Relaxed surfaces of InTlS2 (R-3m)

Miller indices refer to the conventional cell with roughly a = 3.9 Å, c = 22.0 Å. A slab's termination, or an adsorbate's site, needn't be the most stable one. Unless it was free, the lattice is the bulk crystal's, which may come from another functional.

A (0001) slab (4 In, 8 S and 4 Tl atoms), relaxed in r2SCAN:
16
Lattice="3.8709 0 0 0 6.7046 0 0 0 29.3521" pbc="T T F"
Tl 0 0.041 7.574
S 0 2.221 9.513
S 1.935 5.617 9.469
In 1.935 1.142 10.923
In 0 4.447 10.947
S 1.935 3.374 12.374
S 0 6.679 12.368
Tl 1.935 5.603 14.593
Tl 0 2.219 14.759
S 1.935 1.143 16.984
S 0 4.448 16.978
In 1.935 3.375 18.405
In 0 6.68 18.429
S 1.935 5.601 19.839
S 0 2.205 19.883
Tl 1.935 1.076 21.778

A (0001) slab (2 In, 4 S and 2 Tl atoms), relaxed in r2SCAN with the first 3 atoms held:
8
Lattice="3.8709 0 0 -1.9355 3.3523 0 0 0 27.0503" pbc="T T F"
In 1.935 1.117 10.938
S 0 0 12.374
Tl 0 2.235 14.676
Tl 0 0 7.404
S 0 2.235 9.293
S 1.935 1.117 16.548
In 0 0 18.254
S 0 2.235 19.459

A (10-14) slab (5 In, 10 S and 5 Tl atoms), relaxed in r2SCAN:
20
Lattice="3.8709 0 0 0 8.7103 0 0 0 26.3532" pbc="T T F"
S 0 5.147 7.203
Tl 1.935 2.353 7.257
S 0 8.63 7.574
In 1.935 6.757 7.688
In 0 0.068 10.235
Tl 0 4.385 10.213
S 1.935 6.944 10.223
S 1.935 1.854 10.381
S 0 8.678 12.898
In 1.935 1.72 13.177
Tl 1.935 6.075 13.177
S 0 3.473 13.456
S 1.935 1.586 15.972
In 0 3.372 16.118
S 1.935 5.207 16.13
Tl 0 7.765 16.14
In 1.935 5.394 18.665
S 0 3.52 18.779
Tl 1.935 1.088 19.096
S 0 7.004 19.15

A (10-17) slab (14 In, 28 S and 14 Tl atoms), relaxed in r2SCAN:
56
Lattice="7.7418 0 0 -1.9355 10.8201 0 0 0 30.6136" pbc="T T F"
Tl -0.003 7.175 7.3
S 5.841 5.119 8.144
S 1.9 5.144 8.155
S 1.946 1.7 8.645
S 5.798 1.685 8.689
In 3.87 3.397 8.724
In 0.004 3.398 8.756
Tl 1.954 10.09 9.354
Tl 5.786 10.058 9.408
S -0.007 7.739 10.282
S 3.878 7.756 10.323
In 1.947 5.988 10.646
In 5.795 5.98 10.647
S 3.871 4.212 11.129
S -0.002 4.204 11.171
Tl 1.936 1.747 11.813
Tl 5.805 1.76 11.835
S 1.928 10.204 12.606
S 5.813 10.209 12.606
In 0.001 8.424 12.93
In 3.87 8.415 12.883
S 1.924 6.642 13.194
S 5.818 6.643 13.208
Tl -0.001 4.242 14.206
Tl 3.873 4.181 14.239
S 1.937 1.778 15.097
S 5.805 1.783 15.125
In 3.875 -0.001 15.303
In 7.738 0.001 15.311
S -0.002 9.042 15.517
S 3.873 9.037 15.488
Tl 1.936 6.578 16.407
Tl 5.804 6.639 16.374
S 0.012 4.178 17.419
S 3.86 4.177 17.405
In 1.935 2.396 17.683
In 5.808 2.405 17.731
S 0.007 0.616 18.007
S 3.864 0.611 18.008
Tl -0.001 9.073 18.801
Tl 3.872 9.061 18.779
S 1.937 6.616 19.442
S 5.806 6.608 19.484
In -0.012 4.832 19.967
In 3.882 4.84 19.967
S 1.943 3.081 20.332
S 5.8 3.064 20.29
Tl 3.892 0.763 21.205
Tl -0.019 0.73 21.26
In 1.932 7.422 21.857
In 5.807 7.423 21.89
S 3.879 9.136 21.925
S -0.01 9.121 21.969
S 0.035 5.677 22.459
S 3.836 5.702 22.469
Tl 1.939 3.645 23.314

A (0 1 -1 11) slab (14 In, 28 S and 14 Tl atoms), relaxed in r2SCAN:
56
Lattice="7.7418 0 0 1.9355 14.3868 0 0 0 26.5941" pbc="T T F"
S 3.873 12.972 6.701
S 7.74 12.995 6.702
Tl 7.74 5.906 7.436
S 3.871 8.715 8.021
S 7.741 8.757 8.015
In 3.872 11.157 8.239
Tl 1.949 14.325 8.2
Tl 5.793 14.33 8.192
In 7.74 11.225 8.285
Tl 5.795 2.945 9.27
Tl 1.948 2.951 9.268
S 1.903 5.94 9.729
S 5.839 5.937 9.731
In 1.956 8.547 9.809
In 5.786 8.545 9.811
S 1.941 11.331 9.882
S 5.801 11.331 9.885
S 7.742 3.147 11.444
S 3.871 3.157 11.442
In 3.87 5.784 11.617
In 7.743 5.805 11.596
S 3.871 8.428 11.636
S 7.742 8.477 11.616
Tl 7.75 11.834 12.48
Tl 3.862 11.861 12.503
S 1.934 0.414 13.241
S 5.808 0.412 13.24
In 1.92 2.999 13.298
In 5.822 2.993 13.296
S 1.934 5.58 13.354
S 5.808 5.579 13.354
Tl 1.927 8.545 14.114
Tl 5.815 8.518 14.091
In 3.872 0.208 14.977
In 7.74 0.188 14.998
S 1.936 11.902 14.978
S 5.806 11.951 14.958
S 3.871 2.836 15.152
S 7.741 2.845 15.15
S 3.876 9.048 16.709
S 7.737 9.048 16.712
In 3.892 11.834 16.783
In 7.721 11.832 16.785
S 1.903 0.056 16.863
S 5.838 0.053 16.865
Tl 1.947 3.048 17.324
Tl 5.794 3.042 17.326
In 1.937 9.154 18.309
Tl 3.885 6.049 18.402
Tl 7.728 6.054 18.394
In 5.805 9.222 18.355
S 1.936 11.622 18.579
S 5.806 11.665 18.573
Tl 7.743 0.087 19.159
S 1.937 7.384 19.892
S 5.805 7.407 19.893
